Relaxed structures from a DFT study of interstitial H in amorphous In-Ga-Zn oxide (In:Ga:Zn = 1:2:1)

They can include metastable forms and reference structures, such as a clean host or a free molecule. Learned potentials proposed many of the starting structures, and made any amorphous part.

A periodic cell (Ga36HIn18O99Zn18, charge -1), relaxed in r2SCAN:
172
Lattice="13.0268 0 0 0 13.0268 0 0 0 13.0268" pbc="T T T"
O 12.878 3.81 0.141
In 5.824 11.464 0.187
O 8.574 12.928 0.205
Ga 1.44 2.834 0.317
Ga 10.324 8.112 0.374
O 5.099 8.908 0.393
O 10.228 9.984 0.535
O 7.049 2.524 0.647
O 8.106 5.427 0.58
O 12.396 8.477 0.69
Ga 12.017 10.343 0.665
Ga 8.674 1.587 0.765
O 0.378 11.606 0.919
Ga 11.339 3.144 0.968
Zn 8.742 11.183 1.079
Ga 0.059 0.441 1.246
Ga 1.464 5.924 1.158
O 1.72 1.321 1.326
O 2.299 4.275 1.324
O 4.295 2.336 1.475
O 2.956 7.05 1.475
O 11.75 1.627 1.888
Ga 9.157 5.599 2.038
O 10.654 4.518 2.091
O 9.774 7.391 2.09
O 7.582 9.94 2.058
Zn 5.86 9.072 2.308
In 3.477 0.443 2.384
Ga 3.783 3.941 2.358
O 5.545 4.508 2.397
O 0.276 6.184 2.489
O 8.57 1.726 2.622
In 6.436 2.315 2.665
Zn 12.687 8.104 2.697
O 12.036 10.095 2.714
O 3.004 11.482 2.718
O 7.015 7.486 2.763
O 9.736 11.943 2.77
O 5.589 0.362 2.941
Ga 8.513 8.589 2.904
In 0.955 11.013 2.984
Ga 2.799 7.825 3.146
O 1.371 8.941 3.218
Ga 6.477 5.834 3.278
O 4.291 8.818 3.338
O 0.311 0.01 3.392
O 8.196 5.116 3.634
Ga 9.24 0.404 3.711
In 11.822 5.239 3.661
Ga 10.626 10.665 3.723
Zn 12.095 1.519 3.768
O 3.175 3.89 4.143
O 12.496 3.374 4.277
O 9.428 9.362 4.307
O 3.118 0.967 4.352
In 3.504 10.335 4.52
Ga 6.087 12.505 4.462
O 12.056 7.127 4.585
O 6.099 2.693 4.709
O 5.509 6.207 4.747
O 2.446 6.803 4.653
O 7.805 0.114 4.843
O 10.685 0.722 4.812
O 5.538 10.819 4.807
Zn 1.35 3.696 4.875
Zn 4.247 2.298 5.114
Zn 3.768 5.45 5.148
O 1.611 11.077 5.116
In 1.432 0.177 5.295
Ga 8.64 4.561 5.407
Ga 0.749 6.992 5.419
O 11.287 11.005 5.444
O 10.455 5.027 5.52
O 8.642 2.777 5.752
Ga 7.155 1.619 5.862
O 1.035 2.16 6.012
O 0.645 5.213 6.028
O 5.622 0.336 6.094
Zn 11.77 3.466 6.128
Zn 10.855 6.922 6.179
O 3.719 9.172 6.396
Ga 11.213 12.933 6.412
Ga 6.103 6.37 6.466
O 0.529 8.406 6.514
In 9.716 10.096 6.54
In 0.174 10.429 6.631
In 5.924 9.873 6.652
O 7.574 5.315 6.766
O 12.991 12.565 6.825
O 9.493 8.109 6.937
O 4.402 5.691 7.032
O 7.754 10.803 6.984
O 4.012 2.332 7.07
O 11.219 1.718 7.197
Zn 3.279 7.344 7.243
O 2.603 0.147 7.296
O 6.251 7.954 7.32
Ga 4.417 0.438 7.434
Ga 2.138 2.118 7.473
Zn 9.362 2.256 7.499
O 9.975 12.099 7.54
O 7.717 1.115 7.67
Ga 8.186 12.337 7.937
O 12.265 3.954 8.012
Ga 0.823 5.016 7.988
O 1.635 6.677 8.12
O 11.762 9.718 8.132
Ga 3.334 9.886 8.144
O 2.234 3.828 8.154
Zn 4.322 4.079 8.248
O 11.414 6.761 8.18
O 4.861 10.953 8.156
O 1.659 10.539 8.29
Zn 12.995 8.046 8.433
Ga 12.294 2.173 8.668
Ga 9.888 7.828 8.717
O 9.277 3.663 8.765
O 6.051 3.398 8.948
Zn 10.749 5.041 8.875
In 1.339 12.519 8.921
O 1.007 1.65 8.966
In 7.525 4.885 9
O 3.693 8.26 9.031
O 4.772 0.523 9.204
Zn 5.657 7.878 9.261
O 8.983 6.422 9.489
O 7.502 12.24 9.647
In 6.538 1.533 9.732
Zn 6.024 10.915 9.81
O 12.574 12.291 9.825
O 3.58 4.951 9.978
O 6.183 6.19 10.03
O 9.744 9.222 9.954
In 11.385 10.589 10.009
O 11.301 1.832 10.148
O 0.763 5.004 10.089
O 6.754 9.166 10.094
Zn 2.116 3.599 10.224
In 2.261 6.765 10.165
O 0.477 7.913 10.353
In 9.623 2.896 10.82
O 10.782 4.663 10.804
O 8.207 1.365 10.932
O 2.297 12.441 10.855
Ga 4.062 12.936 10.856
Ga 11.778 0.318 11.114
Ga 4.864 5.555 11.098
Ga 8.237 9.295 11.136
O 10.323 12.161 11.07
O 7.971 4.297 11.197
O 4.918 11.405 11.294
Ga 8.527 12.517 11.352
O 5.066 1.285 11.637
In 9.155 6.053 11.597
In 12.487 5.397 11.686
O 3.807 6.994 11.669
O 12.635 10.212 11.78
O 2.623 2.831 11.933
O 7.822 10.859 12.04
Zn 1.392 11.197 12.037
Ga 0.446 8.434 12.133
O 8.679 7.979 12.338
O 5.279 4.288 12.398
O 12.75 0.88 12.5
O 1.034 6.536 12.519
O 10.949 6.601 12.537
Ga 4.372 2.635 12.608
O 2.075 9.312 12.569
Ga 7.098 4.123 12.823
H 5.749 8.532 12.809
O 9.9 2.693 12.959
Ga 3.421 8.16 13.023

A periodic cell (Ga36HIn18O99Zn18, charge -1), relaxed in HSE06:
172
Lattice="13.0268 0 0 0 13.0268 0 0 0 13.0268" pbc="T T T"
O 12.875 3.803 0.154
In 5.826 11.537 0.216
O 8.562 12.931 0.184
Ga 1.447 2.851 0.343
Ga 10.335 8.103 0.373
O 5.08 8.886 0.391
O 10.247 9.971 0.54
O 8.119 5.421 0.585
O 7.049 2.534 0.65
O 12.401 8.471 0.695
Ga 12.03 10.333 0.667
Ga 8.665 1.582 0.756
O 0.362 11.617 0.93
Ga 11.334 3.139 0.973
Zn 8.744 11.167 1.048
Ga 0.053 0.447 1.211
Ga 1.462 5.927 1.178
O 1.71 1.322 1.326
O 2.297 4.281 1.35
O 4.282 2.339 1.472
O 2.948 7.056 1.484
O 11.76 1.621 1.883
Ga 9.162 5.597 2.042
O 7.576 9.93 2.043
O 10.66 4.519 2.099
O 9.766 7.389 2.084
Zn 5.85 9.051 2.278
In 3.447 0.458 2.408
Ga 3.789 3.939 2.365
O 5.544 4.507 2.397
O 0.272 6.181 2.502
O 8.554 1.701 2.61
In 6.432 2.296 2.655
Zn 12.704 8.108 2.703
O 12.044 10.098 2.716
O 2.985 11.504 2.731
O 7.009 7.477 2.759
O 9.724 11.929 2.768
O 5.556 0.372 2.944
Ga 8.499 8.584 2.881
In 0.946 11.034 2.994
Ga 2.797 7.845 3.146
O 1.378 8.965 3.205
Ga 6.482 5.826 3.275
O 4.284 8.837 3.341
O 0.324 0.015 3.429
O 8.202 5.125 3.638
Ga 9.224 0.385 3.702
In 11.826 5.234 3.666
Ga 10.628 10.659 3.708
Zn 12.092 1.509 3.766
O 3.181 3.895 4.145
O 12.491 3.376 4.281
O 9.409 9.366 4.284
O 3.107 0.973 4.367
In 3.486 10.34 4.52
Ga 6.054 12.525 4.468
O 2.441 6.813 4.642
O 12.066 7.106 4.595
O 6.102 2.682 4.684
O 5.524 6.198 4.746
O 7.78 0.118 4.825
O 10.671 0.703 4.799
O 5.494 10.852 4.834
Zn 1.348 3.686 4.878
Zn 4.248 2.308 5.111
Zn 3.771 5.471 5.132
O 1.608 11.072 5.125
In 1.432 0.167 5.311
Ga 8.639 4.571 5.412
Ga 0.754 6.984 5.43
O 11.267 10.972 5.44
O 10.451 5.03 5.521
Ga 7.158 1.622 5.849
O 8.627 2.792 5.763
O 1.034 2.151 6.011
O 0.668 5.207 6.037
O 5.607 0.37 6.092
Zn 11.76 3.468 6.129
Zn 10.867 6.921 6.191
O 3.713 9.179 6.4
Ga 11.202 12.915 6.397
Ga 6.104 6.373 6.464
O 0.538 8.403 6.512
In 9.635 10.101 6.454
In 5.892 9.879 6.651
In 0.17 10.418 6.651
O 7.576 5.328 6.77
O 12.976 12.546 6.809
O 9.526 8.141 6.945
O 7.717 10.815 6.95
O 4.403 5.698 7.021
O 3.992 2.361 7.069
O 11.204 1.71 7.186
O 2.607 0.165 7.312
Zn 3.281 7.344 7.253
O 6.246 7.963 7.299
Ga 4.411 0.498 7.431
Ga 2.115 2.119 7.48
Zn 9.349 2.256 7.506
O 9.951 12.072 7.494
O 7.715 1.103 7.658
Ga 8.178 12.328 7.927
O 12.264 3.949 8.014
Ga 0.825 5.006 7.996
O 1.632 6.666 8.127
O 2.22 3.81 8.191
Zn 4.324 4.091 8.248
O 11.415 6.759 8.184
O 11.835 9.705 8.192
Ga 3.34 9.877 8.155
O 4.879 10.901 8.195
O 1.681 10.558 8.28
Zn 13.007 8.041 8.448
Ga 12.275 2.164 8.653
Ga 9.908 7.84 8.72
O 9.275 3.663 8.776
O 0.975 1.625 8.945
O 6.069 3.402 8.941
Zn 10.753 5.042 8.892
In 1.341 12.515 8.924
In 7.539 4.889 9.005
O 3.693 8.248 9.034
O 4.809 0.516 9.189
Zn 5.675 7.882 9.249
O 9.002 6.424 9.491
O 7.528 12.22 9.638
In 6.546 1.548 9.723
Zn 6.043 10.902 9.84
O 12.593 12.275 9.841
O 3.587 4.956 9.975
O 6.179 6.179 10.008
O 9.762 9.22 9.961
In 11.405 10.58 10.027
O 11.281 1.822 10.13
O 0.759 5.014 10.106
O 6.758 9.146 10.13
Zn 2.119 3.624 10.249
In 2.268 6.762 10.158
O 0.51 7.906 10.372
In 9.624 2.897 10.825
O 10.792 4.652 10.819
O 2.32 12.432 10.839
Ga 4.079 12.943 10.839
O 8.211 1.364 10.904
Ga 11.779 0.319 11.096
Ga 4.87 5.559 11.091
Ga 8.258 9.289 11.14
O 10.336 12.159 11.058
O 7.986 4.308 11.206
O 4.947 11.441 11.314
Ga 8.541 12.51 11.332
O 5.048 1.318 11.609
In 9.175 6.052 11.593
In 12.492 5.386 11.703
O 3.794 6.976 11.669
O 12.648 10.201 11.791
O 2.62 2.855 11.957
O 7.857 10.855 12.031
Zn 1.411 11.174 12.017
Ga 0.456 8.42 12.146
O 8.706 7.967 12.329
O 5.29 4.294 12.389
O 12.737 0.888 12.482
O 1.023 6.524 12.546
O 10.961 6.599 12.528
Ga 4.372 2.649 12.609
O 2.08 9.3 12.571
Ga 7.104 4.132 12.825
H 5.723 8.585 12.767
O 9.899 2.684 12.964
Ga 3.416 8.141 13.021
